Relaxed structures: Ta5B2Si

One point defect at a time was put into Ta5B2Si: Si-on-B antisite; Ta vacancy (9-fold site); B interstitial. The perfect cell has 32 atoms. Its lattice was held, and the atoms relaxed.

Ta5B2Si (I4/mcm), relaxed in PBEsol:
{"group": "I4/mcm", "cell": {"a": 6.188, "c": 11.509}, "sites": [["B", "8h", 0.1175, 0.3825, 0], ["Si", "4a", 0, 0, 0.25], ["Ta", "4c", 0, 0, 0], ["Ta", "16l", 0.1674, 0.3326, 0.3613]]}

A neutral Si-on-B antisite in Ta5B2Si (I4/mcm), 32-atom cell, relaxed in r2SCAN:
{"group": "Amm2", "cell": {"a": 8.789, "b": 11.554, "c": 8.789}, "sites": [["B", "2a", 0, 0, 0.1312], ["B", "2a", 0, 0, 0.3664], ["B", "2b", 0.5, 0, 0.8755], ["B", "4c", 0.1153, 0, 0.7504], ["B", "4c", 0.3804, 0, 0.2484], ["Si", "2b", 0.5, 0, 0.6294], ["Si", "8f", 0.2489, 0.2491, 0.5014], ["Ta", "4c", 0.2457, 0, 0.4977], ["Ta", "4c", 0.2493, 0, 0.0003], ["Ta", "4d", 0, 0.1394, 0.9178], ["Ta", "4d", 0, 0.1398, 0.5837], ["Ta", "4e", 0.5, 0.1394, 0.0816], ["Ta", "4e", 0.5, 0.1431, 0.4086], ["Ta", "8f", 0.1664, 0.1393, 0.2498], ["Ta", "8f", 0.3277, 0.1428, 0.754]]}

A neutral Si-on-B antisite in Ta5B2Si (I4/mcm), 32-atom cell, relaxed in PBEsol:
{"group": "Amm2", "cell": {"a": 8.751, "b": 11.509, "c": 8.751}, "sites": [["B", "2a", 0, 0, 0.1311], ["B", "2a", 0, 0, 0.3664], ["B", "2b", 0.5, 0, 0.8756], ["B", "4c", 0.1156, 0, 0.7503], ["B", "4c", 0.3802, 0, 0.2484], ["Si", "2b", 0.5, 0, 0.6289], ["Si", "8f", 0.2489, 0.249, 0.5015], ["Ta", "4c", 0.2455, 0, 0.4976], ["Ta", "4c", 0.2493, 0, 0.0003], ["Ta", "4d", 0, 0.1392, 0.9177], ["Ta", "4d", 0, 0.1397, 0.5838], ["Ta", "4e", 0.5, 0.1392, 0.0815], ["Ta", "4e", 0.5, 0.1433, 0.408], ["Ta", "8f", 0.1663, 0.1391, 0.2498], ["Ta", "8f", 0.3276, 0.1427, 0.7543]]}

A neutral Ta vacancy (9-fold site) in Ta5B2Si (I4/mcm), 32-atom cell, relaxed in r2SCAN:
31
Lattice="3.1074 3.1074 -5.777 3.1074 3.1074 5.777 6.2147 -6.2147 0" pbc="T T T"
Ta 8.398 -0.924 -4.17
Ta 4.14 1.033 -4.151
Si 6.223 0.018 -2.886
Si 3.125 3.116 -2.886
Ta 7.25 -2.072 -1.661
Ta 10.369 -1.084 -1.558
Ta 4.157 -1.02 -1.6
Ta 2.087 1.049 -1.6
Ta 8.238 1.047 -1.558
Ta 5.159 2.051 -1.582
B 6.909 -3.863 -0.115
B 5.459 -2.413 -0.115
B 2.358 -0.749 0.003
B 8.674 -0.648 -0.022
B 3.856 0.749 0.004
B 10.055 0.733 -0.005
B 6.928 2.359 0.015
B 5.466 3.821 0.015
Ta 9.236 -3.063 0.082
Ta 6.259 -0.086 0.082
Ta 4.11 -1.041 1.616
Ta 10.394 -1.01 1.62
Ta 2.066 1.003 1.616
Ta 8.312 1.072 1.62
Ta 5.156 2.049 1.612
Si 6.188 -0.003 2.883
Si 3.104 3.081 2.883
Ta 8.26 -1.062 4.067
Ta 4.142 1.034 4.197
Ta 9.317 -3.102 5.773
Ta 6.22 -0.005 5.773

A neutral Ta vacancy (9-fold site) in Ta5B2Si (I4/mcm), 32-atom cell, relaxed in PBEsol:
31
Lattice="3.0939 3.0939 -5.7543 3.0939 3.0939 5.7543 6.1878 -6.1878 0" pbc="T T T"
Ta 8.362 -0.92 -4.155
Ta 4.121 1.027 -4.137
Si 6.196 0.018 -2.875
Si 3.112 3.102 -2.875
Ta 7.221 -2.061 -1.653
Ta 10.324 -1.078 -1.551
Ta 4.139 -1.017 -1.592
Ta 2.076 1.045 -1.592
Ta 8.203 1.042 -1.551
Ta 5.137 2.043 -1.572
B 6.881 -3.845 -0.112
B 5.437 -2.401 -0.112
B 2.346 -0.748 0.003
B 8.633 -0.649 -0.022
B 3.841 0.747 0.004
B 10.014 0.732 -0.004
B 6.9 2.345 0.015
B 5.439 3.807 0.015
Ta 9.196 -3.05 0.081
Ta 6.232 -0.085 0.081
Ta 4.092 -1.037 1.607
Ta 10.348 -1.004 1.613
Ta 2.057 0.998 1.607
Ta 8.277 1.066 1.613
Ta 5.134 2.04 1.604
Si 6.164 -0.007 2.868
Si 3.087 3.07 2.868
Ta 8.225 -1.056 4.055
Ta 4.122 1.028 4.181
Ta 9.277 -3.089 5.75
Ta 6.193 -0.005 5.75

A neutral B interstitial in Ta5B2Si (I4/mcm), 32-atom cell, relaxed in r2SCAN (doubtful: the result may have an error that comes from the set-up or the analysis):
33
Lattice="3.1074 3.1074 -5.777 3.1074 3.1074 5.777 6.2147 -6.2147 0" pbc="T T T"
Ta 8.253 -1.025 -4.116
Ta 4.113 1.05 -4.128
Si 9.279 -3.134 -2.86
Si 6.144 0.001 -2.86
Ta 7.32 -1.958 -1.508
Ta 10.273 -1.162 -1.523
Ta 4.103 -1.016 -1.538
Ta 2.047 1.04 -1.538
Ta 8.116 0.994 -1.523
Ta 5.128 2.064 -1.549
Ta 12.348 0.049 0.005
Ta 9.327 3.07 0.005
B 6.96 -3.809 0.119
Ta 9.289 -3.126 0.111
B 5.469 -2.318 0.119
B 2.315 -0.748 0.073
B 8.531 -0.747 0.133
Ta 6.152 0.011 0.111
B 9.89 0.612 0.119
B 3.807 0.743 0.086
B 6.892 2.391 0.067
B 5.454 3.828 0.067
Ta 10.345 -1.063 1.669
Ta 4.099 -1.044 1.686
Ta 2.02 1.035 1.686
Ta 8.215 1.067 1.669
Ta 5.145 2.082 1.689
Ta 7.227 -2.051 1.755
Si 9.302 -3.113 2.975
Si 6.165 0.024 2.975
Ta 8.618 -0.66 4.061
Ta 4.106 1.042 4.239
B 7.206 -2.072 4.303

A neutral B interstitial in Ta5B2Si (I4/mcm), 32-atom cell, relaxed in PBEsol (doubtful: the result may have an error that comes from the set-up or the analysis):
33
Lattice="3.0939 3.0939 -5.7543 3.0939 3.0939 5.7543 6.1878 -6.1878 0" pbc="T T T"
Ta 8.215 -1.023 -4.102
Ta 4.096 1.046 -4.113
Si 9.238 -3.121 -2.85
Si 6.117 0 -2.85
Ta 7.288 -1.949 -1.498
Ta 10.228 -1.161 -1.516
Ta 4.085 -1.011 -1.53
Ta 2.039 1.035 -1.53
Ta 8.077 0.991 -1.516
Ta 5.106 2.056 -1.54
Ta 12.295 0.05 0.004
Ta 9.287 3.057 0.004
B 6.932 -3.797 0.121
Ta 9.249 -3.113 0.113
B 5.441 -2.306 0.121
B 2.305 -0.745 0.073
B 8.495 -0.742 0.135
Ta 6.125 0.011 0.113
B 9.854 0.616 0.114
B 3.791 0.741 0.086
B 6.863 2.38 0.067
B 5.431 3.813 0.067
Ta 7.194 -2.043 1.749
Ta 10.3 -1.057 1.661
Ta 4.08 -1.039 1.679
Ta 2.011 1.03 1.679
Ta 8.18 1.062 1.661
Ta 5.123 2.073 1.682
Si 9.26 -3.098 2.966
Si 6.139 0.022 2.966
Ta 8.585 -0.653 4.044
Ta 4.088 1.038 4.224
B 7.17 -2.068 4.265
